Relaxed crystal structures

V3Ga2C2 (P63/mmc), relaxed in r2SCAN:
{"group": "P6_3/mmc", "cell": {"a": 2.933, "c": 22.405}, "sites": [["V", "2a", 0, 0, 0], ["V", "4f", "1/3", "2/3", 0.1015], ["C", "4f", "1/3", "2/3", 0.5552], ["Ga", "4e", 0, 0, 0.1949]]}

V4Zn2C3 (P-3m1), relaxed in r2SCAN:
{"group": "P-3m1", "cell": {"a": 2.896, "c": 13.511}, "sites": [["C", "1a", 0, 0, 0], ["V", "2d", "1/3", "2/3", 0.0912], ["C", "2d", "1/3", "2/3", 0.8176], ["V", "2c", 0, 0, 0.2597], ["Zn", "2d", "1/3", "2/3", 0.419]]}

V3Ge2C2 (R-3m), relaxed in r2SCAN:
{"group": "R-3m", "cell": {"a": 2.979, "c": 31.88}, "sites": [["V", "3a", 0, 0, 0], ["V", "6c", 0, 0, 0.4042], ["C", "6c", 0, 0, 0.295], ["Ge", "6c", 0, 0, 0.1328]]}

V3Ge2C2 (P63/mmc), no spin, relaxed in r2SCAN:
{"group": "P6_3/mmc", "cell": {"a": 2.996, "c": 21.418}, "sites": [["V", "2a", 0, 0, 0], ["V", "4f", "1/3", "2/3", 0.1046], ["C", "4f", "1/3", "2/3", 0.5567], ["Ge", "4e", 0, 0, 0.1934]]}

V3C2As2 (P63/mmc), relaxed in r2SCAN:
{"group": "P6_3/mmc", "cell": {"a": 3.119, "c": 20.174}, "sites": [["V", "2a", 0, 0, 0], ["V", "4f", "1/3", "2/3", 0.1068], ["C", "4f", "1/3", "2/3", 0.5585], ["As", "4e", 0, 0, 0.1905]]}

V8Ge5C4 (P-6m2), relaxed in r2SCAN:
{"group": "P-6m2", "cell": {"a": 3.007, "c": 26.344}, "sites": [["Ge", "1e", "2/3", "1/3", 0], ["V", "2h", "1/3", "2/3", 0.0736], ["C", "2g", 0, 0, 0.114], ["V", "2i", "2/3", "1/3", 0.1544], ["Ge", "2h", "1/3", "2/3", 0.2277], ["V", "2i", "2/3", "1/3", 0.3009], ["C", "2g", 0, 0, 0.3418], ["V", "2h", "1/3", "2/3", 0.3822], ["Ge", "2i", "2/3", "1/3", 0.4538]]}

V10Ge5C6 (P-6m2), relaxed in r2SCAN:
{"group": "P-6m2", "cell": {"a": 2.988, "c": 31.289}, "sites": [["Ge", "1e", "2/3", "1/3", 0], ["V", "2h", "1/3", "2/3", 0.0623], ["C", "2g", 0, 0, 0.0967], ["V", "2i", "2/3", "1/3", 0.1308], ["Ge", "2h", "1/3", "2/3", 0.1938], ["V", "2i", "2/3", "1/3", 0.2571], ["C", "2g", 0, 0, 0.2898], ["V", "2h", "1/3", "2/3", 0.3286], ["C", "2i", "2/3", "1/3", 0.3675], ["V", "2g", 0, 0, 0.4006], ["Ge", "2h", "1/3", "2/3", 0.4613]]}

V2CP2 (P63/mmc), relaxed in PBEsol:
{"group": "P6_3/mmc", "cell": {"a": 3.066, "c": 14.736}, "sites": [["C", "2a", 0, 0, 0], ["V", "4f", "1/3", "2/3", 0.0719], ["P", "4f", "1/3", "2/3", 0.6777]]}

Ti2V4Ge3C4 (P-6m2), relaxed in r2SCAN:
{"group": "P-6m2", "cell": {"a": 3.023, "c": 19.391}, "sites": [["Ge", "1c", "1/3", "2/3", 0], ["V", "2i", "2/3", "1/3", 0.1004], ["C", "2g", 0, 0, 0.1537], ["Ti", "2h", "1/3", "2/3", 0.2203], ["C", "2i", "2/3", "1/3", 0.2873], ["V", "2g", 0, 0, 0.3407], ["Ge", "2h", "1/3", "2/3", 0.4374]]}

V14Ge7C8 (P-6m2), relaxed in r2SCAN:
{"group": "P-6m2", "cell": {"a": 2.992, "c": 43.34}, "sites": [["Ge", "1c", "1/3", "2/3", 0], ["V", "2i", "2/3", "1/3", 0.045], ["C", "2g", 0, 0, 0.0697], ["V", "2h", "1/3", "2/3", 0.0943], ["Ge", "2i", "2/3", "1/3", 0.1394], ["V", "2h", "1/3", "2/3", 0.1844], ["C", "2g", 0, 0, 0.2091], ["V", "2i", "2/3", "1/3", 0.2337], ["Ge", "2h", "1/3", "2/3", 0.2791], ["V", "2i", "2/3", "1/3", 0.3248], ["C", "2g", 0, 0, 0.3483], ["V", "2h", "1/3", "2/3", 0.3763], ["C", "2i", "2/3", "1/3", 0.4044], ["V", "2g", 0, 0, 0.4283], ["Ge", "2h", "1/3", "2/3", 0.472]]}
